Relaxed crystal structures

V2O3F (Cmcm), relaxed in r2SCAN+U:
{"group": "Cmcm", "cell": {"a": 6.283, "b": 6.788, "c": 11.882}, "sites": [["V", "4a", 0, 0, 0], ["V", "4c", 0, 0.0049, 0.25], ["V", "8f", 0, 0.4526, 0.1249], ["O", "8e", 0.3062, 0, 0], ["O", "8f", 0, 0.196, 0.1257], ["O", "8g", 0.1939, 0.4972, 0.25], ["F", "8f", 0, 0.1978, 0.624]]}

VOF (Pnma), relaxed in r2SCAN+U:
{"group": "Pbnm", "cell": {"a": 4.84, "b": 9.583, "c": 3.097}, "sites": [["V", "4c", 0.0074, 0.8458, 0.25], ["O", "4c", 0.7932, 0.2243, 0.25], ["F", "4c", 0.1881, 0.0392, 0.25]]}

VOF (I4/m), relaxed in r2SCAN+U:
{"group": "I4/m", "cell": {"a": 10.234, "c": 3.098}, "sites": [["V", "8h", 0.3505, 0.1464, 0], ["O", "8h", 0.5324, 0.1641, 0], ["F", "8h", 0.1615, 0.2126, 0]]}

VOF (Pnma), relaxed in r2SCAN+U:
{"group": "Pnma", "cell": {"a": 8.786, "b": 3.1, "c": 10.689}, "sites": [["V", "4c", 0.4225, 0.25, 0.1233], ["V", "4c", 0.4214, 0.25, 0.6227], ["O", "4c", 0.2111, 0.25, 0.1417], ["O", "4c", 0.517, 0.25, 0.779], ["F", "4c", 0.1097, 0.25, 0.4895], ["F", "4c", 0.4276, 0.25, 0.4312]]}

V2O3F (P4/m), relaxed in r2SCAN+U:
{"group": "P4/m", "cell": {"a": 10.164, "c": 2.968}, "sites": [["V", "4j", 0.3634, 0.1604, 0], ["V", "4k", 0.1482, 0.3349, 0.5], ["O", "4j", 0.5372, 0.161, 0], ["O", "4k", 0.3311, 0.0399, 0.5], ["O", "4k", 0.3289, 0.2786, 0.5], ["F", "4j", 0.1452, 0.1986, 0]]}

V2O3F (Pmma), relaxed in r2SCAN+U:
{"group": "Pmma", "cell": {"a": 6.286, "b": 2.985, "c": 6.637}, "sites": [["V", "2e", 0.25, 0, 0.7818], ["V", "2f", 0.25, 0.5, 0.2445], ["O", "2e", 0.25, 0, 0.0483], ["O", "4j", 0.0557, 0.5, 0.741], ["F", "2e", 0.25, 0, 0.45]]}

AlV3O6F2 (Pmm2), relaxed in r2SCAN+U:
{"group": "Pmm2", "cell": {"a": 6.207, "b": 2.925, "c": 6.652}, "sites": [["V", "1a", 0, 0, 0.797], ["O", "1a", 0, 0, 0.0598], ["Al", "1b", 0, 0.5, 0.2498], ["F", "1a", 0, 0, 0.4304], ["O", "2f", 0.1922, 0.5, 0.7414], ["V", "1c", 0.5, 0, 0.2194], ["O", "1c", 0.5, 0, 0.9512], ["V", "1d", 0.5, 0.5, 0.7567], ["F", "1c", 0.5, 0, 0.5488], ["O", "2f", 0.2988, 0.5, 0.2558]]}

GaV3O6F2 (Pmm2), relaxed in r2SCAN+U:
{"group": "Pmm2", "cell": {"a": 6.238, "b": 2.98, "c": 6.615}, "sites": [["V", "1a", 0, 0, 0.79], ["O", "1a", 0, 0, 0.0554], ["Ga", "1b", 0, 0.5, 0.251], ["F", "1a", 0, 0, 0.4539], ["O", "2f", 0.1937, 0.5, 0.7467], ["V", "1c", 0.5, 0, 0.2277], ["O", "1c", 0.5, 0, 0.9586], ["V", "1d", 0.5, 0.5, 0.7648], ["F", "1c", 0.5, 0, 0.5577], ["O", "2f", 0.3036, 0.5, 0.2638]]}

AlV3O6F2 (Pmm2), relaxed in HSE06:
{"group": "Pmm2", "cell": {"a": 6.197, "b": 2.901, "c": 6.793}, "sites": [["V", "1a", 0, 0, 0.811], ["O", "1a", 0, 0, 0.0643], ["Al", "1b", 0, 0.5, 0.2531], ["F", "1a", 0, 0, 0.4258], ["O", "2f", 0.1903, 0.5, 0.7532], ["V", "1c", 0.5, 0, 0.2132], ["O", "1c", 0.5, 0, 0.9562], ["V", "1d", 0.5, 0.5, 0.7584], ["F", "1c", 0.5, 0, 0.5575], ["O", "2f", 0.3008, 0.5, 0.2553]]}

AlV3O6F2 (Pmma), relaxed in r2SCAN+U:
{"group": "Pmma", "cell": {"a": 6.209, "b": 2.927, "c": 13.25}, "sites": [["V", "2e", 0.25, 0, 0.6486], ["O", "4j", 0.057, 0.5, 0.6231], ["O", "2e", 0.25, 0, 0.7815], ["Al", "2f", 0.25, 0.5, 0.8751], ["F", "2e", 0.25, 0, 0.9671], ["V", "2e", 0.25, 0, 0.1403], ["O", "4j", 0.0496, 0.5, 0.1197], ["O", "2e", 0.25, 0, 0.2738], ["V", "2f", 0.25, 0.5, 0.3726], ["F", "2e", 0.25, 0, 0.4761]]}

AlV3O6F2 (C2/m), relaxed in r2SCAN+U:
{"group": "C2/m", "cell": {"a": 9.187, "b": 6.195, "c": 5.722, "beta": 129.39}, "sites": [["Al", "2a", 0, 0, 0], ["V", "2c", 0, 0, 0.5], ["V", "4i", 0.4322, 0, 0.6835], ["O", "4i", 0.1869, 0, 0.4284], ["F", "4i", 0.8246, 0, 0.0546], ["O", "4g", 0, 0.3047, 0], ["O", "4h", 0, 0.3093, 0.5]]}

AlV3O6F2 (Pmmn), relaxed in r2SCAN+U:
{"group": "Pmmn", "origin": 2, "cell": {"a": 6.217, "b": 5.861, "c": 6.608}, "sites": [["Al", "2a", 0.25, 0.25, 0.2494], ["V", "2b", 0.25, 0.75, 0.2444], ["V", "4e", 0.25, -0.0018, 0.7885], ["O", "4e", 0.25, 0.0098, 0.0553], ["F", "4e", 0.25, 0.0173, 0.4404], ["O", "4f", 0.5515, 0.25, 0.2547], ["O", "4f", 0.4438, 0.25, 0.7395]]}

AlV3O6F2 (Cm), relaxed in r2SCAN+U:
{"group": "Cm", "cell": {"a": 12.219, "b": 3.602, "c": 6.513, "beta": 108.36}, "sites": [["Al", "2a", 0.795, 0, 0.7], ["V", "2a", 0.8898, 0, 0.3112], ["F", "2a", 0.8605, 0, 0.9806], ["O", "2a", 0.7231, 0, 0.3501], ["O", "2a", 0.9299, 0, 0.6212], ["O", "2a", 0.6347, 0, 0.7157], ["V", "2a", 0.1888, 0, 0.3059], ["V", "2a", 0.0913, 0, 0.6839], ["F", "2a", 0.1134, 0, 0.0045], ["O", "2a", 0.2598, 0, 0.6458], ["O", "2a", 0.0484, 0, 0.374], ["O", "2a", 0.3521, 0, 0.2725]]}
